Relaxed structures from a DFT study of EtI adsorbed on amorphous SiO2 with 4.1 F per nm²

They can include metastable forms and reference structures, such as a clean host or a free molecule. Learned potentials proposed many of the starting structures, and made any amorphous part.

A slab (C2F6H11IO54Si29), relaxed in r2SCAN+rVV10 with the first 34 atoms held:
103
Lattice="12.0481 0 0 -0.1842 12.0409 0 0 0 31" pbc="T T F"
H 6.495 8.504 5
H 1.397 2.37 5.221
H 5.891 4.253 5.189
H 11.44 11.547 5.236
O 0.269 11.591 5.618
O 0.771 2.226 5.933
O 8.161 3.645 6.092
H 10.633 4.226 6.212
Si 6.606 3.958 6.436
Si 6.571 8.685 6.449
Si 0.771 0.764 6.654
O 7.192 10.182 6.744
H 2.94 4.14 6.884
Si 9.444 3.98 7.027
O 5.941 2.668 7.147
O 7.549 7.546 7.092
O 5.076 8.57 7.086
O 2.237 0.405 7.21
O 6.488 5.182 7.481
O 9.145 0.083 7.704
O 11.695 0.874 7.784
O 9.067 5.368 7.81
O 3.884 10.753 7.875
O 9.703 2.679 7.951
Si 7.654 6.183 7.968
Si 7.948 10.878 8
Si 3.326 0.06 8.346
Si 10.2 1.178 8.301
Si 4.285 9.267 8.312
O 8.806 9.659 8.647
O 2.967 8.441 8.835
O 6.863 11.426 9.101
O 5.329 9.28 9.562
O 2.308 11.819 9.685
Si 3.007 4.3 8.328
O 3.015 5.895 8.465
O 4.474 1.161 8.658
Si 5.356 2.516 8.659
O 4.373 3.742 8.99
O 1.788 3.607 9.14
O 7.311 6.459 9.518
Si 2.848 7.024 9.577
O 6.537 2.629 9.777
O 10.348 1.104 9.904
Si 9.188 9.485 10.222
O 1.403 6.796 10.284
O 10.665 10.034 10.496
O 11.743 3.28 10.572
O 4.129 7.035 10.586
Si 1.313 3.317 10.667
O 9.011 7.969 10.738
Si 7.102 11.496 10.708
O 9.049 3.185 10.763
Si 10.462 2.368 10.921
Si 4.972 8.397 10.922
Si 7.612 2.449 10.972
Si 7.668 7.086 10.955
Si 2.01 0.294 11.136
O 7.952 0.874 11.053
O 8.15 10.354 11.099
O 1.994 1.928 11.177
O 0.32 11.831 11.356
O 6.409 7.952 11.521
O 1.736 4.583 11.624
Si 1.183 6.115 11.746
O 5.85 11.353 11.73
Si 11.416 10.621 11.801
O 4.003 9.254 11.883
O 7.988 5.924 12.024
O 2.759 11.607 12.243
O 0.235 9.364 12.331
O 10.713 1.83 12.412
O 11.719 6.087 12.358
O 7.082 2.816 12.465
O 1.925 7.19 12.728
O 10.362 11.258 12.875
Si 3.357 10.28 12.963
H 3.859 3.044 13.127
Si 1.132 8.486 13.356
Si 5.896 11.376 13.373
Si 10.252 0.708 13.464
Si 8.54 5.677 13.506
F 9.174 4.234 13.581
O 8.724 1.057 13.838
Si 7.363 1.922 13.804
O 6.179 0.836 13.927
Si 11.3 6.491 13.893
O 9.703 6.715 13.919
O 2.269 9.499 13.882
F 7.123 10.521 13.856
O 4.545 10.74 13.944
H 3.125 5.254 14.119
C 3.794 3.198 14.203
H 4.872 5.036 14.295
O 0.058 7.816 14.38
F 7.364 5.775 14.531
C 3.894 4.649 14.599
H 4.523 2.574 14.708
F 11.086 0.842 14.788
I 1.892 2.321 14.762
F 11.67 5.311 14.859
F 7.267 2.878 15.04
H 3.805 4.775 15.678

A slab (C2F6H11IO54Si29), relaxed in r2SCAN+rVV10 with the first 34 atoms held:
103
Lattice="12.0481 0 0 -0.1842 12.0409 0 0 0 31" pbc="T T F"
H 6.495 8.504 5
H 1.397 2.37 5.221
H 5.891 4.253 5.189
H 11.44 11.547 5.236
O 0.269 11.591 5.618
O 0.771 2.226 5.933
O 8.161 3.645 6.092
H 10.633 4.226 6.212
Si 6.606 3.958 6.436
Si 6.571 8.685 6.449
Si 0.771 0.764 6.654
O 7.192 10.182 6.744
H 2.94 4.14 6.884
Si 9.444 3.98 7.027
O 5.941 2.668 7.147
O 7.549 7.546 7.092
O 5.076 8.57 7.086
O 2.237 0.405 7.21
O 6.488 5.182 7.481
O 9.145 0.083 7.704
O 11.695 0.874 7.784
O 9.067 5.368 7.81
O 3.884 10.753 7.875
O 9.703 2.679 7.951
Si 7.654 6.183 7.968
Si 7.948 10.878 8
Si 3.326 0.06 8.346
Si 10.2 1.178 8.301
Si 4.285 9.267 8.312
O 8.806 9.659 8.647
O 2.967 8.441 8.835
O 6.863 11.426 9.101
O 5.329 9.28 9.562
O 2.308 11.819 9.685
Si 3.016 4.296 8.328
O 3.008 5.891 8.467
O 4.47 1.165 8.66
Si 5.36 2.515 8.662
O 4.385 3.749 8.986
O 1.808 3.579 9.139
O 7.312 6.455 9.52
Si 2.848 7.023 9.576
O 6.537 2.62 9.784
O 10.345 1.097 9.902
Si 9.181 9.482 10.223
O 1.402 6.794 10.28
O 11.735 3.278 10.537
O 10.658 10.026 10.502
O 4.128 7.036 10.584
Si 1.304 3.312 10.656
O 9.009 7.965 10.738
Si 7.101 11.499 10.71
O 9.045 3.187 10.752
Si 10.456 2.371 10.906
Si 4.974 8.394 10.922
Si 7.612 2.447 10.98
Si 7.668 7.08 10.958
Si 1.999 0.288 11.132
O 7.959 0.872 11.055
O 8.142 10.349 11.1
O 1.957 1.922 11.218
O 0.313 11.819 11.349
O 6.409 7.947 11.521
O 1.7 4.576 11.619
Si 1.183 6.119 11.745
O 5.848 11.368 11.734
Si 11.406 10.615 11.806
O 4.008 9.259 11.883
O 8 5.926 12.03
O 2.74 11.606 12.25
O 10.725 1.844 12.399
O 11.715 6.097 12.355
O 0.222 9.364 12.351
O 7.106 2.817 12.477
O 1.921 7.2 12.718
O 10.359 11.267 12.877
Si 3.357 10.278 12.961
Si 1.133 8.483 13.363
Si 5.895 11.393 13.377
Si 10.263 0.723 13.455
Si 8.546 5.666 13.512
F 9.195 4.229 13.573
O 8.741 1.061 13.847
Si 7.374 1.933 13.823
O 6.19 0.846 13.943
H 1.675 3.242 13.901
Si 11.307 6.486 13.894
O 9.71 6.699 13.943
O 2.269 9.502 13.885
F 7.112 10.522 13.857
O 4.536 10.762 13.942
H 3.245 1.29 14.228
I 4.016 4.395 14.424
O 0.065 7.806 14.392
F 7.368 5.754 14.533
F 11.15 0.88 14.745
C 2.284 3.136 14.795
F 11.703 5.288 14.835
C 2.691 1.71 15.066
F 7.331 2.876 15.067
H 1.791 1.107 15.226
H 1.781 3.608 15.634
H 3.317 1.633 15.956
